Relaxed structures: F-43m ZnS(111)B on P21/c BaO2H2(001)

8 cells of ZnS(111)B on 2 of BaO2H2(001), with [10-1] along [010]; the film is strained by +2.6% and +1.8% in the plane and −1.3% along its normal. The learned potential PET-MAD placed the film on the substrate, for up to three pairs of terminations. DFT then relaxed up to 6 Å on each side of the interface, with the rest of the substrate held and the rest of the film rigid, and the same atoms of each slab alone.

The interface (32 Ba, 64 H, 64 O, 64 S and 64 Zn atoms), relaxed in r2SCAN+rVV10:
288
Lattice="0 7.7902 0 -13.3965 0 0 0 0 56" pbc="T T F"
Ba -13.1 3.865 7.486
Ba -6.402 3.865 7.486
H -9.771 4.012 7.656
H -3.072 4.012 7.656
H -10.984 5.718 7.749
H -4.286 5.718 7.749
O -10.565 3.449 7.753
O -3.867 3.449 7.753
O -8.314 5.296 7.944
O -1.615 5.296 7.944
O -7.405 1.445 8.045
O -0.707 1.445 8.045
Ba -9.963 0.975 8.117
Ba -3.265 0.975 8.117
O -11.582 6.317 8.216
O -4.884 6.317 8.216
H -13.259 1.226 8.473
H -6.561 1.226 8.473
H -8.896 5.841 8.494
H -2.198 5.841 8.494
H -10.381 6.612 9.394
H -3.683 6.612 9.394
H -8.11 2.004 9.817
H -1.412 2.004 9.817
O -9.555 6.791 9.912
O -2.856 6.791 9.912
O -11.903 1.167 9.966
O -5.205 1.167 9.966
Ba -6.839 6.752 9.985
Ba -0.141 6.752 9.985
H -12.308 2.044 10.065
H -5.61 2.044 10.065
H -7.277 3.701 10.127
H -0.579 3.701 10.127
O -13.042 3.96 10.152
O -6.344 3.96 10.152
O -8.757 2.253 10.5
O -2.059 2.253 10.5
Ba -10.438 4.277 10.653
Ba -3.74 4.277 10.653
Ba -10.16 0.403 12.034
Ba -3.462 0.403 12.034
O -11.893 6.209 12.191
O -5.195 6.209 12.191
O -7.55 0.046 12.547
O -0.852 0.046 12.547
H -8.307 6.041 12.541
H -1.609 6.041 12.541
H -13.338 7.479 12.57
H -6.64 7.479 12.57
Ba -7.064 2.765 12.683
Ba -0.365 2.765 12.683
O -8.687 5.148 12.668
O -1.988 5.148 12.668
H -12.49 5.743 12.803
H -5.791 5.743 12.803
O -11.094 2.829 12.89
O -4.396 2.829 12.89
H -10.279 2.742 13.444
H -3.581 2.742 13.444
H -7.395 5.048 13.868
H -0.696 5.048 13.868
O -13.278 4.962 14.423
O -6.58 4.962 14.423
H -11.883 2.047 14.509
H -5.184 2.047 14.509
O -8.987 2.642 14.644
O -2.289 2.642 14.644
Ba -10.61 5.025 14.63
Ba -3.912 5.025 14.63
H -11.034 0.311 14.743
H -4.336 0.311 14.743
H -9.366 1.75 14.772
H -2.668 1.75 14.772
O -10.123 7.744 14.766
O -3.425 7.744 14.766
O -12.489 1.574 15.111
O -5.791 1.574 15.111
Ba -7.519 7.395 15.332
Ba -0.821 7.395 15.332
Ba -7.209 3.5 16.603
Ba -0.511 3.5 16.603
O -8.937 5.469 16.825
O -2.239 5.469 16.825
O -11.303 3.849 17.169
O -4.605 3.849 17.169
H -10.392 4.206 17.193
H -3.694 4.206 17.193
H -12.06 5.645 17.164
H -5.362 5.645 17.164
Ba -10.816 1.13 17.306
Ba -4.118 1.13 17.306
O -12.439 6.537 17.291
O -5.741 6.537 17.291
H -9.544 5.943 17.426
H -2.846 5.943 17.426
O -8.148 1.067 17.513
O -1.45 1.067 17.513
H -7.334 1.153 18.067
H -0.635 1.153 18.067
H -11.147 6.637 18.491
H -4.449 6.637 18.491
O -10.332 6.724 19.045
O -3.634 6.724 19.045
H -8.937 1.848 19.132
H -2.239 1.848 19.132
O -12.74 1.253 19.267
O -6.041 1.253 19.267
Ba -7.665 6.66 19.252
Ba -0.966 6.66 19.252
H -13.119 2.146 19.394
H -6.421 2.146 19.394
H -8.089 3.584 19.365
H -1.39 3.584 19.365
O -7.178 3.941 19.388
O -0.48 3.941 19.388
O -9.535 2.309 19.742
O -2.83 2.347 19.724
Ba -4.542 4.3 19.942
Ba -11.232 4.287 19.978
Ba -11.047 0.354 21.285
Ba -4.335 0.388 21.257
O -12.646 5.973 21.436
O -6 6.113 21.47
O -1.796 0.049 21.693
O -8.352 0.041 21.774
Ba -7.816 2.732 21.84
H -9.099 5.999 21.844
H -2.412 6.08 21.834
H -7.448 7.478 21.842
Ba -1.164 2.922 21.874
H -0.883 0.207 21.992
O -9.403 5.09 22.01
O -2.788 5.195 22.01
H -6.71 5.665 21.951
H -13.388 6.125 22.033
O -5.03 2.903 22.122
O -11.634 2.902 22.218
H -4.455 2.605 22.843
H -10.84 2.776 22.771
H -12.574 1.724 23.24
O -13.295 1.077 23.325
H -8.234 4.952 23.254
H -1.597 5.143 23.261
O -7.438 4.893 23.851
Ba -4.782 5.029 23.895
O -0.863 5.098 23.929
O -10.835 7.449 23.87
O -4.3 7.614 23.916
Ba -11.51 4.973 23.977
O -6.944 1.744 24.149
H -11.631 0.129 24.165
O -9.53 2.897 24.161
O -2.766 2.891 24.231
H -6.007 1.622 24.33
Ba -8.425 7.429 24.528
Ba -1.715 7.679 24.533
H -4.734 0.066 24.746
H -9.948 2.282 24.788
H -3.212 2.321 24.883
Zn -7.791 3.322 25.034
Zn -1.536 3.937 25.353
S -13.219 3.361 26.838
S -3.035 5.253 26.844
S -9.772 5.321 26.861
S -13.113 7.244 26.938
S -6.394 7.229 26.941
S -9.754 1.38 26.963
S -3.089 1.379 26.999
S -6.505 3.395 26.973
Zn -0.826 1.376 27.748
Zn -4.178 3.334 27.686
Zn -10.762 3.36 27.659
Zn -10.891 7.244 27.687
Zn -4.215 7.262 27.727
Zn -7.53 1.361 27.751
Zn -7.571 5.365 27.754
Zn -0.765 5.363 27.795
S -10.921 3.349 29.991
S -4.222 3.347 30.014
S -10.9 7.237 30.035
S -4.191 7.213 30.045
S -7.545 1.397 30.069
S -0.846 1.406 30.061
S -7.571 5.298 30.069
S -0.858 5.287 30.082
Zn -11.996 1.392 30.762
Zn -5.305 1.383 30.764
Zn -8.682 3.342 30.761
Zn -1.985 3.337 30.766
Zn -11.996 5.298 30.768
Zn -5.33 5.285 30.77
Zn -8.675 7.247 30.773
Zn -1.957 7.248 30.773
S -12.011 1.396 33.099
S -5.313 1.396 33.099
S -8.662 3.344 33.099
S -1.964 3.344 33.099
S -12.011 5.291 33.099
S -5.313 5.291 33.099
S -8.662 7.239 33.099
S -1.964 7.239 33.099
Zn -9.773 1.396 33.827
Zn -3.075 1.396 33.827
Zn -13.122 3.344 33.827
Zn -6.424 3.344 33.827
Zn -9.773 5.291 33.827
Zn -3.075 5.291 33.827
Zn -13.122 7.239 33.827
Zn -6.424 7.239 33.827
S -9.778 1.396 36.159
S -3.08 1.396 36.159
S -13.127 3.344 36.159
S -6.429 3.344 36.159
S -9.778 5.291 36.159
S -3.08 5.291 36.159
S -13.127 7.239 36.159
S -6.429 7.239 36.159
Zn -7.54 1.396 36.887
Zn -0.842 1.396 36.887
Zn -10.89 3.344 36.887
Zn -4.191 3.344 36.887
Zn -7.54 5.291 36.887
Zn -0.842 5.291 36.887
Zn -10.89 7.239 36.887
Zn -4.191 7.239 36.887
S -7.545 1.396 39.219
S -0.847 1.396 39.219
S -10.895 3.344 39.219
S -4.196 3.344 39.219
S -7.545 5.291 39.219
S -0.847 5.291 39.219
S -10.895 7.239 39.219
S -4.196 7.239 39.219
Zn -12.006 1.396 39.947
Zn -5.308 1.396 39.947
Zn -8.657 3.344 39.947
Zn -1.959 3.344 39.947
Zn -12.006 5.291 39.947
Zn -5.308 5.291 39.947
Zn -8.657 7.239 39.947
Zn -1.959 7.239 39.947
S -12.011 1.396 42.279
S -5.313 1.396 42.279
S -8.662 3.344 42.279
S -1.964 3.344 42.279
S -12.011 5.291 42.279
S -5.313 5.291 42.279
S -8.662 7.239 42.279
S -1.964 7.239 42.279
Zn -9.773 1.396 43.007
Zn -3.075 1.396 43.007
Zn -13.122 3.344 43.007
Zn -6.424 3.344 43.007
Zn -9.773 5.291 43.007
Zn -3.075 5.291 43.007
Zn -13.122 7.239 43.007
Zn -6.424 7.239 43.007
S -9.765 1.393 45.332
S -3.067 1.398 45.331
S -13.12 3.342 45.332
S -6.419 3.341 45.338
S -9.765 5.293 45.331
S -3.067 5.288 45.332
S -13.117 7.237 45.338
S -6.421 7.237 45.332
Zn -10.877 3.344 46.016
Zn -4.178 7.239 46.016
Zn -7.535 1.382 46.112
Zn -0.836 1.407 46.11
Zn -4.166 3.344 46.108
Zn -7.534 5.302 46.11
Zn -0.837 5.277 46.112
Zn -10.864 7.239 46.108
S -7.581 1.301 48.437
S -0.883 1.493 48.435
S -10.871 3.346 48.399
S -4.057 3.346 48.431
S -0.882 5.196 48.437
S -7.581 5.388 48.435
S -10.755 7.241 48.431
S -4.172 7.241 48.399
Zn -12.047 1.286 48.522
Zn -5.349 1.513 48.521
Zn -8.499 3.345 48.522
Zn -5.349 5.181 48.522
Zn -12.048 5.408 48.521
Zn -1.8 7.24 48.522

The strained slab of F-43m ZnS(111)B alone (64 S and 64 Zn atoms), relaxed in r2SCAN+rVV10:
128
Lattice="0 7.7902 0 -13.3965 0 0 0 0 35.84" pbc="T T F"
Zn -8.661 3.343 6.756
Zn -1.962 3.342 6.756
S -13.154 7.237 7.333
S -6.456 7.237 7.332
S -9.762 1.461 7.439
S -3.064 1.461 7.439
S -9.762 5.223 7.44
S -3.064 5.223 7.44
S -13.209 3.342 7.473
S -6.511 3.342 7.473
Zn -11.028 7.238 8.128
Zn -4.33 7.238 8.128
Zn -7.469 1.254 8.305
Zn -0.77 1.254 8.305
Zn -10.959 3.342 8.317
Zn -4.26 3.342 8.317
Zn -7.469 5.429 8.305
Zn -0.77 5.429 8.305
S -10.882 7.236 10.488
S -4.184 7.236 10.488
S -7.551 1.384 10.613
S -0.853 1.384 10.613
S -10.927 3.341 10.613
S -4.229 3.341 10.613
S -7.551 5.298 10.613
S -0.853 5.298 10.613
Zn -12.007 1.362 11.306
Zn -5.309 1.362 11.306
Zn -8.661 3.341 11.3
Zn -1.963 3.341 11.3
Zn -12.007 5.32 11.306
Zn -5.309 5.32 11.306
Zn -8.673 7.236 11.308
Zn -1.974 7.236 11.308
S -12.003 1.392 13.636
S -5.305 1.392 13.636
S -8.654 3.339 13.636
S -1.956 3.339 13.636
S -12.003 5.287 13.636
S -5.305 5.287 13.636
S -8.654 7.235 13.636
S -1.956 7.235 13.636
Zn -9.765 1.392 14.364
Zn -3.067 1.392 14.364
Zn -13.115 3.339 14.364
Zn -6.416 3.339 14.364
Zn -9.765 5.287 14.364
Zn -3.067 5.287 14.364
Zn -13.115 7.235 14.364
Zn -6.416 7.235 14.364
S -9.771 1.392 16.696
S -3.072 1.392 16.696
S -13.12 3.339 16.696
S -6.421 3.339 16.696
S -9.771 5.287 16.696
S -3.072 5.287 16.696
S -13.12 7.235 16.696
S -6.421 7.235 16.696
Zn -7.533 1.392 17.424
Zn -0.834 1.392 17.424
Zn -10.882 3.339 17.424
Zn -4.184 3.339 17.424
Zn -7.533 5.287 17.424
Zn -0.834 5.287 17.424
Zn -10.882 7.235 17.424
Zn -4.184 7.235 17.424
S -7.538 1.392 19.756
S -0.839 1.392 19.756
S -10.887 3.339 19.756
S -4.189 3.339 19.756
S -7.538 5.287 19.756
S -0.839 5.287 19.756
S -10.887 7.235 19.756
S -4.189 7.235 19.756
Zn -11.998 1.392 20.484
Zn -5.3 1.392 20.484
Zn -8.649 3.339 20.484
Zn -1.951 3.339 20.484
Zn -11.998 5.287 20.484
Zn -5.3 5.287 20.484
Zn -8.649 7.235 20.484
Zn -1.951 7.235 20.484
S -12.003 1.392 22.816
S -5.305 1.392 22.816
S -8.654 3.339 22.816
S -1.956 3.339 22.816
S -12.003 5.287 22.816
S -5.305 5.287 22.816
S -8.654 7.235 22.816
S -1.956 7.235 22.816
Zn -9.765 1.392 23.544
Zn -3.067 1.392 23.544
Zn -13.115 3.339 23.544
Zn -6.416 3.339 23.544
Zn -9.765 5.287 23.544
Zn -3.067 5.287 23.544
Zn -13.115 7.235 23.544
Zn -6.416 7.235 23.544
S -9.757 1.389 25.869
S -3.059 1.394 25.869
S -13.112 3.338 25.87
S -6.411 3.337 25.875
S -9.757 5.289 25.869
S -3.059 5.284 25.869
S -13.109 7.232 25.875
S -6.413 7.233 25.87
Zn -7.528 1.378 26.649
Zn -0.828 1.403 26.647
Zn -10.869 3.34 26.553
Zn -4.158 3.34 26.645
Zn -7.526 5.298 26.647
Zn -0.829 5.273 26.649
Zn -10.857 7.235 26.645
Zn -4.171 7.235 26.553
S -10.863 3.342 28.936
S -4.165 7.237 28.936
S -7.573 1.296 28.974
S -0.875 1.489 28.972
S -4.049 3.342 28.968
S -0.875 5.191 28.974
S -7.573 5.384 28.972
S -10.747 7.237 28.968
Zn -12.04 1.282 29.06
Zn -5.342 1.509 29.058
Zn -8.491 3.341 29.059
Zn -5.341 5.177 29.06
Zn -12.04 5.404 29.058
Zn -1.793 7.236 29.059

The interface (32 Ba, 64 H, 64 O, 64 S and 64 Zn atoms), relaxed in r2SCAN+rVV10:
288
Lattice="0 7.7902 0 -13.3965 0 0 0 0 57.6" pbc="T T F"
Ba -13.1 3.865 7.106
Ba -6.402 3.865 7.106
H -9.771 4.012 7.275
H -3.072 4.012 7.275
O -10.565 3.449 7.372
O -3.867 3.449 7.372
H -10.984 5.718 7.368
H -4.286 5.718 7.368
O -8.314 5.296 7.563
O -1.615 5.296 7.563
Ba -9.963 0.975 7.736
Ba -3.265 0.975 7.736
O -7.405 1.445 7.664
O -0.707 1.445 7.664
O -11.582 6.317 7.835
O -4.884 6.317 7.835
H -13.259 1.226 8.093
H -6.561 1.226 8.093
H -8.896 5.841 8.113
H -2.198 5.841 8.113
H -10.381 6.612 9.013
H -3.683 6.612 9.013
H -8.11 2.004 9.436
H -1.412 2.004 9.436
O -9.555 6.791 9.531
O -2.856 6.791 9.531
O -11.903 1.167 9.585
O -5.205 1.167 9.585
Ba -6.839 6.752 9.604
Ba -0.141 6.752 9.604
H -12.308 2.044 9.684
H -5.61 2.044 9.684
H -7.277 3.701 9.746
H -0.579 3.701 9.746
O -13.042 3.96 9.771
O -6.344 3.96 9.771
O -8.757 2.253 10.119
O -2.059 2.253 10.119
Ba -10.438 4.277 10.272
Ba -3.74 4.277 10.272
Ba -10.16 0.403 11.653
Ba -3.462 0.403 11.653
O -11.893 6.209 11.81
O -5.195 6.209 11.81
O -7.55 0.046 12.166
O -0.852 0.046 12.166
H -8.307 6.041 12.16
H -1.609 6.041 12.16
H -13.338 7.479 12.189
H -6.64 7.479 12.189
Ba -7.064 2.765 12.302
Ba -0.365 2.765 12.302
O -8.687 5.148 12.288
O -1.988 5.148 12.288
H -12.49 5.743 12.422
H -5.791 5.743 12.422
O -11.094 2.829 12.509
O -4.396 2.829 12.509
H -10.279 2.742 13.063
H -3.581 2.742 13.063
H -7.395 5.048 13.488
H -0.696 5.048 13.488
O -13.278 4.962 14.042
O -6.58 4.962 14.042
H -11.883 2.047 14.128
H -5.184 2.047 14.128
Ba -10.61 5.025 14.249
Ba -3.912 5.025 14.249
O -8.987 2.642 14.263
O -2.289 2.642 14.263
H -11.034 0.311 14.362
H -4.336 0.311 14.362
H -9.366 1.75 14.391
H -2.668 1.75 14.391
O -10.123 7.744 14.385
O -3.425 7.744 14.385
O -12.489 1.574 14.73
O -5.791 1.574 14.73
Ba -7.519 7.395 14.952
Ba -0.821 7.395 14.952
Ba -7.209 3.5 16.222
Ba -0.511 3.5 16.222
O -8.937 5.469 16.444
O -2.239 5.469 16.444
O -11.303 3.849 16.789
O -4.605 3.849 16.789
H -10.392 4.206 16.812
H -3.694 4.206 16.812
H -12.06 5.645 16.783
H -5.362 5.645 16.783
Ba -10.816 1.13 16.925
Ba -4.118 1.13 16.925
O -12.439 6.537 16.91
O -5.741 6.537 16.91
H -9.544 5.943 17.045
H -2.846 5.943 17.045
O -8.148 1.067 17.132
O -1.45 1.067 17.132
H -7.334 1.153 17.686
H -0.635 1.153 17.686
H -11.147 6.637 18.11
H -4.449 6.637 18.11
O -10.332 6.724 18.664
O -3.634 6.724 18.664
H -8.937 1.848 18.751
H -2.239 1.848 18.751
O -12.74 1.253 18.886
O -6.041 1.253 18.886
Ba -7.665 6.66 18.871
Ba -0.966 6.66 18.871
H -13.119 2.146 19.013
H -6.421 2.146 19.013
H -8.089 3.584 18.984
H -1.39 3.584 18.984
O -7.178 3.941 19.007
O -0.48 3.941 19.007
O -2.838 2.332 19.344
O -9.544 2.299 19.369
Ba -4.594 4.308 19.525
Ba -11.269 4.273 19.616
Ba -10.966 0.421 20.858
Ba -4.282 0.376 20.926
O -6.003 6.2 20.995
O -12.648 6.185 21.061
H -7.465 7.398 21.343
H -0.645 7.494 21.346
O -8.388 7.722 21.334
O -1.526 0.121 21.383
H -2.443 6.005 21.407
Ba -1.221 2.896 21.495
O -2.852 5.131 21.502
Ba -7.834 2.748 21.625
H -9.158 5.878 21.552
O -5.15 2.917 21.673
H -13.297 5.821 21.697
H -6.513 5.757 21.701
O -12.02 2.838 21.837
O -9.629 5.076 21.841
H -4.324 2.689 22.168
H -11.302 2.481 22.411
H -1.58 5.107 22.81
H -8.112 4.975 23.007
H -5.795 1.875 23.14
O -9.95 1.699 23.196
O -3.038 2.348 23.226
O -0.709 5.181 23.243
O -7.191 5.042 23.316
O -6.449 1.276 23.525
Ba -4.64 4.825 23.529
Ba -11.637 4.882 23.562
O -4.05 7.31 23.605
H -4.839 0.042 23.838
H -3.523 1.843 23.889
Ba -8.193 7.482 23.986
Ba -1.544 7.608 23.975
H -9.965 1.99 24.117
H -11.605 0.43 24.233
O -12.152 7.434 24.385
H -12.473 7.364 25.724
S -12.705 3.359 26.442
S -9.557 5.356 26.448
S -2.553 5.406 26.447
S -6.053 7.182 26.534
S -2.537 1.342 26.593
S -9.507 1.364 26.551
O -12.709 7.275 26.8
Zn -0.279 5.417 27.199
Zn -0.264 1.322 27.276
Zn -10.553 3.36 27.276
Zn -3.758 7.242 27.311
Zn -10.715 7.252 27.299
Zn -2.974 3.399 27.401
Zn -7.555 5.725 27.427
Zn -7.489 0.915 27.451
S -7.101 1.417 29.64
S -0.374 1.394 29.619
S -10.478 3.356 29.623
S -3.741 3.366 29.587
S -7.128 5.263 29.625
S -0.388 5.324 29.567
S -10.483 7.241 29.633
S -3.75 7.242 29.645
Zn -4.826 1.396 30.336
Zn -1.466 3.363 30.343
Zn -4.849 5.313 30.337
Zn -1.495 7.246 30.341
Zn -11.557 1.409 30.358
Zn -8.281 3.339 30.354
Zn -11.579 5.293 30.355
Zn -8.25 7.238 30.371
S -11.563 1.403 32.678
S -4.865 1.403 32.678
S -8.214 3.351 32.678
S -1.516 3.351 32.678
S -11.563 5.298 32.678
S -4.865 5.298 32.678
S -8.214 7.246 32.678
S -1.516 7.246 32.678
Zn -9.325 1.403 33.406
Zn -2.627 1.403 33.406
Zn -12.674 3.351 33.406
Zn -5.976 3.351 33.406
Zn -9.325 5.298 33.406
Zn -2.627 5.298 33.406
Zn -12.674 7.246 33.406
Zn -5.976 7.246 33.406
S -9.33 1.403 35.738
S -2.632 1.403 35.738
S -12.679 3.351 35.738
S -5.981 3.351 35.738
S -9.33 5.298 35.738
S -2.632 5.298 35.738
S -12.679 7.246 35.738
S -5.981 7.246 35.738
Zn -7.093 1.403 36.466
Zn -0.394 1.403 36.466
Zn -10.442 3.351 36.466
Zn -3.743 3.351 36.466
Zn -7.093 5.298 36.466
Zn -0.394 5.298 36.466
Zn -10.442 7.246 36.466
Zn -3.743 7.246 36.466
S -7.098 1.403 38.798
S -0.399 1.403 38.798
S -10.447 3.351 38.798
S -3.748 3.351 38.798
S -7.098 5.298 38.798
S -0.399 5.298 38.798
S -10.447 7.246 38.798
S -3.748 7.246 38.798
Zn -11.558 1.403 39.526
Zn -4.86 1.403 39.526
Zn -8.209 3.351 39.526
Zn -1.511 3.351 39.526
Zn -11.558 5.298 39.526
Zn -4.86 5.298 39.526
Zn -8.209 7.246 39.526
Zn -1.511 7.246 39.526
S -11.563 1.403 41.858
S -4.865 1.403 41.858
S -8.214 3.351 41.858
S -1.516 3.351 41.858
S -11.563 5.298 41.858
S -4.865 5.298 41.858
S -8.214 7.246 41.858
S -1.516 7.246 41.858
Zn -9.325 1.403 42.586
Zn -2.627 1.403 42.586
Zn -12.674 3.351 42.586
Zn -5.976 3.351 42.586
Zn -9.325 5.298 42.586
Zn -2.627 5.298 42.586
Zn -12.674 7.246 42.586
Zn -5.976 7.246 42.586
S -9.35 1.349 44.926
S -2.651 1.456 44.926
S -12.667 3.351 44.883
S -5.908 3.35 44.925
S -2.652 5.244 44.926
S -9.349 5.351 44.926
S -12.606 7.245 44.925
S -5.969 7.246 44.883
Zn -7.087 1.416 45.533
Zn -0.386 1.392 45.533
Zn -10.414 3.35 45.534
Zn -7.085 5.287 45.533
Zn -0.389 5.311 45.533
Zn -3.715 7.245 45.534
Zn -3.732 3.349 45.988
Zn -10.431 7.244 45.988
S -7.093 1.43 47.847
S -0.396 1.378 47.847
S -10.391 3.349 47.848
S -7.094 5.273 47.847
S -0.395 5.325 47.847
S -3.692 7.244 47.848
Zn -8.182 3.351 48.027
Zn -1.484 7.246 48.027
S -3.729 3.348 48.407
S -10.427 7.243 48.407
Zn -4.984 1.148 48.874
Zn -11.69 1.667 48.879
Zn -1.221 3.352 48.869
Zn -11.683 5.043 48.874
Zn -4.992 5.563 48.879
Zn -7.92 7.247 48.869
S -12.669 3.357 50.288
S -5.971 7.252 50.288

The strained slab of F-43m ZnS(111)B alone (64 S and 64 Zn atoms), relaxed in r2SCAN+rVV10:
128
Lattice="0 7.7902 0 -13.3965 0 0 0 0 38.4" pbc="T T F"
S -2.676 1.303 7.278
S -9.374 1.37 7.278
S -12.66 3.284 7.274
S -9.374 5.198 7.278
S -2.676 5.265 7.278
S -5.962 7.179 7.274
Zn -10.463 3.284 8.121
Zn -3.765 7.179 8.121
Zn -7.362 0.905 8.175
Zn -0.663 1.768 8.175
Zn -3.276 3.284 8.171
Zn -0.663 4.8 8.175
Zn -7.361 5.663 8.175
Zn -9.974 7.179 8.172
S -0.401 1.318 10.436
S -7.099 1.351 10.437
S -3.78 3.282 10.438
S -7.099 5.213 10.436
S -0.401 5.246 10.437
S -10.479 7.177 10.438
S -10.458 3.282 10.469
S -3.76 7.177 10.469
Zn -4.858 1.315 11.17
Zn -11.557 1.355 11.17
Zn -8.242 3.282 11.17
Zn -1.522 3.282 11.193
Zn -11.557 5.21 11.17
Zn -4.858 5.25 11.17
Zn -8.22 7.177 11.193
Zn -1.543 7.177 11.17
S -11.56 1.333 13.505
S -4.861 1.333 13.505
S -8.21 3.28 13.505
S -1.512 3.28 13.505
S -11.56 5.228 13.505
S -4.861 5.228 13.505
S -8.21 7.176 13.505
S -1.512 7.176 13.505
Zn -9.322 1.333 14.234
Zn -2.624 1.333 14.234
Zn -12.671 3.28 14.234
Zn -5.973 3.28 14.234
Zn -9.322 5.228 14.234
Zn -2.624 5.228 14.234
Zn -12.671 7.175 14.234
Zn -5.973 7.175 14.234
S -9.327 1.333 16.565
S -2.629 1.333 16.565
S -12.676 3.28 16.565
S -5.978 3.28 16.565
S -9.327 5.228 16.565
S -2.629 5.228 16.565
S -12.676 7.176 16.565
S -5.978 7.176 16.565
Zn -7.089 1.333 17.294
Zn -0.391 1.333 17.294
Zn -10.438 3.28 17.294
Zn -3.74 3.28 17.294
Zn -7.089 5.228 17.294
Zn -0.391 5.228 17.294
Zn -10.438 7.175 17.294
Zn -3.74 7.175 17.294
S -7.094 1.333 19.625
S -0.396 1.333 19.625
S -10.443 3.28 19.625
S -3.745 3.28 19.625
S -7.094 5.228 19.625
S -0.396 5.228 19.625
S -10.443 7.176 19.625
S -3.745 7.176 19.625
Zn -11.555 1.333 20.354
Zn -4.856 1.333 20.354
Zn -8.206 3.28 20.354
Zn -1.507 3.28 20.354
Zn -11.555 5.228 20.354
Zn -4.856 5.228 20.354
Zn -8.206 7.175 20.354
Zn -1.507 7.175 20.354
S -11.56 1.333 22.685
S -4.861 1.333 22.685
S -8.21 3.28 22.685
S -1.512 3.28 22.685
S -11.56 5.228 22.685
S -4.861 5.228 22.685
S -8.21 7.176 22.685
S -1.512 7.176 22.685
Zn -9.322 1.333 23.413
Zn -2.624 1.333 23.413
Zn -12.671 3.28 23.413
Zn -5.973 3.28 23.413
Zn -9.322 5.228 23.413
Zn -2.624 5.228 23.413
Zn -12.671 7.175 23.413
Zn -5.973 7.175 23.413
S -12.664 3.281 25.71
S -5.966 7.176 25.71
S -9.347 1.278 25.754
S -2.647 1.385 25.754
S -5.904 3.28 25.753
S -2.648 5.173 25.754
S -9.346 5.28 25.754
S -12.603 7.175 25.753
Zn -7.083 1.345 26.36
Zn -0.383 1.321 26.361
Zn -10.41 3.279 26.361
Zn -7.081 5.216 26.361
Zn -0.385 5.24 26.36
Zn -3.712 7.175 26.361
Zn -3.729 3.278 26.815
Zn -10.427 7.173 26.815
S -0.392 1.307 28.674
S -7.09 1.36 28.674
S -10.387 3.279 28.676
S -7.091 5.202 28.674
S -0.392 5.255 28.674
S -3.689 7.174 28.676
Zn -8.179 3.28 28.855
Zn -1.48 7.175 28.855
S -3.726 3.277 29.235
S -10.424 7.172 29.235
Zn -4.981 1.077 29.701
Zn -11.687 1.597 29.706
Zn -1.218 3.281 29.696
Zn -11.679 4.973 29.701
Zn -4.988 5.492 29.706
Zn -7.916 7.177 29.696
S -12.666 3.286 31.115
S -5.968 7.181 31.115
